Relaxed structures from a DFT study of Sn on Ga's site in InGaZnO4 (P2/m)

They can include metastable forms and reference structures, such as a clean host or a free molecule. Learned potentials proposed many of the starting structures, and made any amorphous part.

A periodic cell (Ga23In24O96SnZn24, charge +1), relaxed in HSE06:
168
Lattice="-9.4983 3.2922 -8.6329 -2.0037 -9.8765 8.6329 -7.7547 6.5843 8.6329" pbc="T T T"
O -11.452 4.94 -5.445
O -8.598 3.288 -5.3
In -10.507 -0.002 -4.307
In -7.655 1.646 -4.25
In -10.509 3.295 -4.31
O -6.648 0 -3.3
O -12.408 3.299 -3.313
O -9.555 -1.649 -3.189
O -9.572 1.648 -3.176
Zn -12.423 6.541 -1.375
Zn -12.442 -0.001 -1.323
Zn -6.692 -0.001 -1.303
Zn -12.444 3.283 -1.327
Zn -6.693 3.295 -1.306
Ga -15.349 8.231 -1.326
Ga -9.554 -1.648 -1.243
Ga -9.562 1.645 -1.227
Ga -3.8 1.645 -1.227
Ga -9.553 4.935 -1.247
O -4.709 -0.005 -1.053
O -10.459 -3.3 -1.04
O -10.466 -0.005 -1.04
O -10.469 3.295 -1.039
O -7.713 -1.648 -0.932
O -13.463 1.643 -0.93
O -7.715 1.648 -0.939
O -13.464 4.937 -0.923
O -9.541 -4.945 0.939
O -9.543 -1.648 0.929
O -3.792 -1.643 0.925
O -9.543 1.642 0.924
O -3.796 1.644 0.92
O -15.292 4.946 0.939
O -9.533 4.922 0.929
O -12.539 -3.297 1.042
O -6.786 -3.269 1.045
O -12.539 -0.005 1.043
O -6.789 0.006 1.032
O -1.054 0.005 1.045
O -12.537 3.268 1.047
O -6.789 3.29 1.034
O -12.492 6.508 1.046
O -15.396 8.232 0.962
Ga -13.447 -1.65 1.229
Ga -7.704 -1.63 1.246
Ga -1.953 -1.645 1.249
Ga -13.454 1.628 1.242
Ga -7.702 1.647 1.241
Ga -7.709 -4.878 1.263
Zn -10.564 -3.289 1.319
Zn -4.808 -3.286 1.328
Zn -10.562 -0.004 1.321
Zn -4.813 -0.001 1.325
Zn -10.558 3.283 1.329
Ga -13.46 4.877 1.264
Zn -10.611 -6.54 1.352
Zn -16.36 6.543 1.353
O -7.698 -4.943 3.2
O -13.448 -1.649 3.178
O -7.702 -1.642 3.189
O -1.95 -1.645 3.192
O -13.454 1.641 3.19
O -7.704 1.643 3.184
O -13.449 4.942 3.202
O -7.7 4.937 3.183
O -13.444 8.23 3.235
O -10.6 -3.295 3.309
O -4.855 -3.293 3.314
O -10.601 0 3.309
O -4.857 -0.003 3.308
O -16.356 3.299 3.308
O -10.604 3.291 3.315
O -4.855 3.287 3.295
O -16.352 6.591 3.334
O -10.615 6.585 3.328
In -9.63 -4.935 4.326
In -3.874 -4.934 4.322
In -12.501 -3.293 4.302
In -6.752 -3.282 4.32
In -15.375 -1.646 4.262
In -9.628 -1.646 4.312
In -3.88 -1.645 4.318
In -12.501 -0.004 4.302
In -6.755 0 4.316
In -15.382 1.648 4.298
In -9.628 1.643 4.318
In -3.881 1.644 4.302
In -12.502 3.282 4.32
In -6.756 3.285 4.291
In -15.382 4.935 4.329
In -9.622 4.932 4.321
In -6.739 -6.561 4.384
In -12.489 6.56 4.386
O -8.652 -6.584 5.332
O -2.901 -6.584 5.321
O -14.412 -3.281 5.304
O -8.652 -3.289 5.321
O -2.905 -3.289 5.323
O -14.412 -0.013 5.303
O -8.652 -0.001 5.321
O -14.404 3.284 5.319
O -8.643 3.289 5.318
O -11.563 -4.934 5.442
O -11.561 -1.649 5.436
O -5.806 -1.641 5.443
O -17.304 1.64 5.431
O -11.559 1.637 5.441
O -5.803 1.652 5.434
O -5.804 -8.231 5.454
O -5.797 -4.92 5.457
O -11.544 4.918 5.457
Zn -2.941 -6.586 7.309
Zn -8.697 -3.287 7.307
Zn -14.427 0.041 7.257
Zn -8.696 0 7.307
Zn -14.445 3.299 7.306
Zn -8.701 3.288 7.304
Zn -8.701 6.585 7.305
Ga -5.803 -4.931 7.404
Ga -11.558 -1.647 7.375
Ga -5.805 -1.641 7.387
Ga -17.306 1.646 7.37
Ga -11.554 1.646 7.383
Ga -5.804 1.647 7.373
Ga -11.552 4.931 7.407
O -6.713 -6.581 7.583
O -12.47 -3.291 7.596
O -6.718 -3.285 7.598
O -18.212 -0.003 7.584
O -12.47 -0.002 7.594
O -6.714 0.008 7.593
O -12.469 3.286 7.594
O -6.71 3.296 7.585
O -3.96 -8.231 7.703
O -9.716 -4.933 7.7
O -3.959 -4.941 7.709
O -15.487 -1.647 7.733
O -9.722 -1.644 7.707
O -15.467 1.645 7.708
O -9.715 1.645 7.7
O -9.707 4.936 7.709
O -5.795 -4.938 9.56
O -11.55 -1.647 9.572
O -5.794 -1.64 9.561
O -11.539 1.658 9.564
O -8.797 -3.291 9.675
O -8.795 0.002 9.673
O -14.497 0.075 9.678
O -8.805 3.289 9.677
Ga -3.96 -8.225 9.875
Zn -6.815 -6.584 9.941
Ga -9.695 -4.941 9.869
Zn -6.816 -3.287 9.935
Sn -15.458 -1.647 9.858
Ga -9.701 -1.644 9.869
Ga -9.703 1.644 9.88
Zn -12.5 -3.315 9.983
Zn -12.502 0.019 9.984
Zn -6.818 -0.002 9.952
O -9.711 -1.64 11.818
O -9.706 1.646 11.825
O -6.859 -3.287 11.925
O -12.62 -0.002 11.961
In -8.759 -3.285 12.92
In -8.757 0.002 12.947
In -11.63 -1.646 12.959
O -10.648 -3.297 13.95
O -7.797 -4.938 14.044

A periodic cell (Ga23In24O96SnZn24, charge +1), relaxed in DD-r2SCAN (24.7% exact exchange):
168
Lattice="-9.4467 3.2725 -8.5453 -1.9887 -9.8174 8.5453 -7.7065 6.545 8.5453" pbc="T T T"
O -11.388 4.91 -5.39
O -8.549 3.267 -5.247
In -10.448 -0.002 -4.262
In -10.45 3.275 -4.264
In -7.613 1.637 -4.2
O -6.611 -0.001 -3.258
O -12.337 3.28 -3.273
O -9.502 -1.639 -3.151
O -9.52 1.638 -3.138
Zn -12.369 -0.001 -1.299
Zn -6.652 -0.001 -1.278
Zn -12.371 3.263 -1.303
Zn -6.653 3.276 -1.28
Zn -12.351 6.502 -1.35
Ga -15.263 8.182 -1.302
Ga -9.501 -1.638 -1.222
Ga -9.509 1.635 -1.206
Ga -3.78 1.635 -1.206
Ga -9.5 4.905 -1.225
O -10.399 -3.28 -1.023
O -10.406 -0.005 -1.023
O -4.681 -0.005 -1.037
O -10.409 3.276 -1.022
O -7.671 -1.638 -0.92
O -13.387 1.633 -0.919
O -7.673 1.638 -0.928
O -13.388 4.907 -0.911
O -9.483 -4.916 0.933
O -9.486 -1.638 0.923
O -3.768 -1.633 0.919
O -9.486 1.632 0.918
O -3.773 1.635 0.915
O -15.201 4.917 0.933
O -9.476 4.891 0.924
O -12.466 -3.277 1.031
O -6.746 -3.248 1.034
O -12.466 -0.005 1.032
O -6.749 0.007 1.021
O -1.048 0.005 1.033
O -12.464 3.248 1.036
O -6.75 3.27 1.023
O -12.419 6.469 1.034
O -15.304 8.183 0.953
Ga -7.662 -4.848 1.246
Ga -13.367 -1.64 1.214
Ga -7.658 -1.62 1.23
Ga -1.939 -1.635 1.233
Ga -13.374 1.618 1.226
Ga -7.656 1.638 1.226
Ga -13.379 4.848 1.247
Zn -10.551 -6.501 1.331
Zn -10.504 -3.269 1.301
Zn -4.781 -3.265 1.309
Zn -10.502 -0.004 1.303
Zn -4.786 -0.001 1.307
Zn -10.498 3.263 1.31
Zn -16.266 6.504 1.332
O -13.367 -1.639 3.146
O -7.651 -4.914 3.168
O -7.655 -1.631 3.157
O -1.937 -1.635 3.16
O -13.374 1.631 3.157
O -7.658 1.633 3.152
O -13.369 4.914 3.169
O -7.655 4.908 3.151
O -13.365 8.181 3.208
O -10.537 -3.276 3.275
O -4.825 -3.273 3.279
O -10.539 0 3.275
O -4.828 -0.003 3.274
O -16.261 3.281 3.273
O -10.541 3.271 3.281
O -4.827 3.267 3.26
O -10.553 6.546 3.294
O -16.255 6.553 3.298
In -15.285 -1.636 4.22
In -6.699 -6.521 4.345
In -9.573 -4.905 4.285
In -3.85 -4.904 4.281
In -12.428 -3.273 4.262
In -6.711 -3.262 4.278
In -9.571 -1.636 4.272
In -3.856 -1.635 4.278
In -12.427 -0.004 4.262
In -6.714 0.001 4.276
In -15.291 1.639 4.257
In -9.571 1.633 4.278
In -3.857 1.634 4.261
In -12.429 3.262 4.279
In -6.715 3.266 4.251
In -15.291 4.906 4.287
In -9.565 4.902 4.28
In -12.415 6.52 4.347
O -8.601 -6.543 5.287
O -2.882 -6.544 5.273
O -14.327 -3.261 5.256
O -8.599 -3.27 5.273
O -2.886 -3.269 5.275
O -14.327 -0.012 5.255
O -8.6 -0.001 5.274
O -14.319 3.265 5.272
O -8.59 3.269 5.271
O -5.768 -8.181 5.406
O -11.495 -4.905 5.393
O -5.761 -4.889 5.408
O -11.493 -1.639 5.387
O -5.771 -1.63 5.394
O -17.202 1.63 5.382
O -11.491 1.627 5.392
O -5.767 1.643 5.385
O -11.475 4.887 5.408
Zn -2.92 -6.546 7.245
Zn -8.642 -3.267 7.244
Zn -14.339 0.041 7.194
Zn -8.641 0 7.244
Zn -14.357 3.28 7.243
Zn -8.645 3.268 7.242
Zn -8.646 6.546 7.242
Ga -5.768 -4.9 7.337
Ga -11.491 -1.637 7.31
Ga -5.771 -1.631 7.321
Ga -17.204 1.637 7.305
Ga -11.487 1.636 7.318
Ga -5.77 1.637 7.308
Ga -11.484 4.901 7.34
O -6.671 -6.541 7.512
O -12.395 -3.272 7.526
O -6.676 -3.265 7.527
O -18.104 -0.003 7.515
O -12.395 -0.002 7.524
O -6.672 0.008 7.523
O -12.394 3.267 7.524
O -6.668 3.276 7.516
O -3.935 -8.181 7.627
O -9.658 -4.903 7.624
O -3.935 -4.911 7.633
O -9.664 -1.634 7.631
O -15.376 1.636 7.633
O -9.657 1.635 7.624
O -9.649 4.907 7.633
O -15.395 -1.637 7.653
O -5.756 -4.908 9.468
O -11.479 -1.637 9.478
O -5.756 -1.63 9.469
O -11.467 1.649 9.47
O -8.744 -3.271 9.577
O -8.74 0.002 9.574
O -14.408 0.076 9.578
O -8.751 3.27 9.577
Ga -3.932 -8.175 9.771
Zn -6.774 -6.545 9.835
Ga -9.634 -4.911 9.766
Zn -6.775 -3.267 9.829
Sn -15.362 -1.637 9.76
Ga -9.64 -1.634 9.766
Zn -6.777 -0.001 9.846
Ga -9.641 1.635 9.776
Zn -12.426 -3.296 9.876
Zn -12.429 0.02 9.877
O -9.65 -1.63 11.698
O -9.644 1.637 11.704
O -6.815 -3.267 11.804
O -12.544 -0.002 11.839
In -8.704 -3.265 12.792
In -11.558 -1.636 12.83
In -8.701 0.002 12.818
O -10.581 -3.277 13.815
O -7.747 -4.908 13.907

A periodic cell (Ga23In24O96SnZn24, charge +1), relaxed in r2SCAN:
168
Lattice="-9.5138 3.2959 -8.5977 -2.0024 -9.8877 8.5977 -7.7605 6.5918 8.5977" pbc="T T T"
O -11.469 4.946 -5.426
O -8.609 3.29 -5.287
In -10.522 -0.002 -4.289
In -10.524 3.299 -4.292
In -7.667 1.649 -4.225
O -6.659 -0.002 -3.27
O -12.424 3.303 -3.287
O -9.568 -1.65 -3.167
O -9.588 1.65 -3.154
Zn -12.437 6.546 -1.355
Zn -12.457 -0.001 -1.304
Zn -6.7 -0.001 -1.282
Zn -12.459 3.286 -1.309
Zn -6.7 3.299 -1.285
Ga -15.374 8.241 -1.301
Ga -9.57 -1.65 -1.226
Ga -9.578 1.647 -1.21
Ga -3.808 1.647 -1.21
Ga -9.568 4.94 -1.229
O -10.478 -3.303 -1.025
O -10.485 -0.005 -1.024
O -4.72 -0.005 -1.038
O -10.488 3.299 -1.022
O -7.722 -1.649 -0.923
O -13.479 1.644 -0.922
O -7.725 1.65 -0.931
O -13.48 4.941 -0.913
O -9.554 -4.949 0.934
O -9.556 -1.65 0.926
O -3.798 -1.645 0.923
O -9.556 1.643 0.923
O -3.803 1.646 0.919
O -9.545 4.926 0.927
O -15.312 4.951 0.935
O -15.419 8.241 0.948
O -12.549 -3.3 1.032
O -6.789 -3.272 1.036
O -12.549 -0.005 1.033
O -6.792 0.007 1.022
O -1.05 0.005 1.034
O -12.547 3.271 1.038
O -6.792 3.293 1.024
O -12.498 6.511 1.033
Ga -7.715 -4.883 1.249
Ga -13.46 -1.652 1.219
Ga -7.711 -1.632 1.233
Ga -1.952 -1.647 1.236
Ga -13.467 1.63 1.23
Ga -7.709 1.649 1.23
Zn -10.625 -6.546 1.336
Zn -10.578 -3.292 1.306
Zn -4.814 -3.289 1.314
Zn -10.576 -0.004 1.308
Zn -4.819 -0.001 1.312
Zn -10.572 3.286 1.315
Ga -13.473 4.882 1.25
Zn -16.38 6.549 1.337
O -7.706 -4.95 3.184
O -13.463 -1.651 3.163
O -7.71 -1.643 3.173
O -1.951 -1.647 3.176
O -13.47 1.643 3.173
O -7.712 1.645 3.168
O -13.464 4.949 3.186
O -7.709 4.943 3.168
O -13.461 8.239 3.231
O -10.611 -3.299 3.288
O -4.859 -3.297 3.292
O -10.613 0 3.288
O -4.862 -0.003 3.288
O -16.375 3.304 3.286
O -10.616 3.295 3.294
O -4.86 3.291 3.275
O -16.368 6.6 3.311
O -10.628 6.593 3.307
In -15.393 -1.648 4.25
In -9.64 -4.94 4.311
In -3.877 -4.939 4.306
In -12.515 -3.296 4.288
In -6.759 -3.285 4.304
In -9.638 -1.647 4.298
In -3.883 -1.647 4.303
In -12.515 -0.004 4.289
In -6.761 0.001 4.302
In -9.639 1.645 4.303
In -3.885 1.646 4.287
In -15.399 1.65 4.283
In -12.516 3.285 4.304
In -6.762 3.289 4.278
In -15.399 4.941 4.313
In -9.632 4.937 4.305
In -6.746 -6.567 4.373
In -12.503 6.566 4.375
O -8.662 -6.59 5.327
O -2.902 -6.591 5.313
O -14.428 -3.285 5.295
O -8.66 -3.293 5.312
O -2.906 -3.293 5.314
O -14.428 -0.012 5.294
O -8.661 -0.001 5.313
O -14.42 3.288 5.311
O -8.652 3.293 5.31
O -5.808 -8.24 5.442
O -11.575 -4.94 5.429
O -5.801 -4.923 5.444
O -11.573 -1.651 5.423
O -5.811 -1.642 5.43
O -17.323 1.643 5.418
O -11.571 1.639 5.428
O -5.807 1.654 5.421
O -11.555 4.921 5.444
Zn -14.44 0.044 7.242
Zn -2.941 -6.593 7.293
Zn -8.703 -3.291 7.291
Zn -8.702 0 7.291
Zn -14.459 3.304 7.289
Zn -8.708 3.292 7.288
Zn -8.709 6.594 7.289
Ga -5.809 -4.935 7.386
Ga -11.572 -1.649 7.359
Ga -5.812 -1.643 7.37
Ga -17.327 1.649 7.354
Ga -11.569 1.649 7.366
Ga -5.811 1.648 7.357
Ga -11.566 4.936 7.389
O -6.723 -6.587 7.562
O -12.486 -3.296 7.577
O -6.728 -3.289 7.579
O -18.239 -0.001 7.566
O -12.486 -0.002 7.576
O -6.724 0.008 7.574
O -12.486 3.29 7.576
O -6.722 3.298 7.566
O -3.96 -8.239 7.677
O -9.723 -4.938 7.674
O -3.959 -4.946 7.681
O -15.499 -1.649 7.694
O -9.729 -1.646 7.68
O -9.722 1.647 7.674
O -15.482 1.65 7.683
O -9.714 4.942 7.683
O -5.799 -4.943 9.523
O -11.561 -1.649 9.533
O -5.799 -1.642 9.524
O -11.551 1.661 9.525
O -8.799 -3.294 9.63
O -8.796 0.001 9.627
O -14.501 0.08 9.63
O -8.806 3.293 9.631
Ga -3.958 -8.233 9.827
Ga -9.7 -4.946 9.823
Sn -15.468 -1.648 9.817
Ga -9.706 -1.646 9.823
Ga -9.707 1.646 9.831
Zn -6.82 -6.591 9.894
Zn -12.51 -3.319 9.934
Zn -6.822 -3.291 9.888
Zn -12.513 0.019 9.935
Zn -6.824 -0.003 9.903
O -9.718 -1.642 11.767
O -9.712 1.648 11.773
O -6.862 -3.291 11.87
O -12.632 -0.002 11.905
In -8.765 -3.289 12.872
In -11.639 -1.648 12.909
In -8.762 0.002 12.897
O -10.656 -3.3 13.906
O -7.802 -4.943 13.997
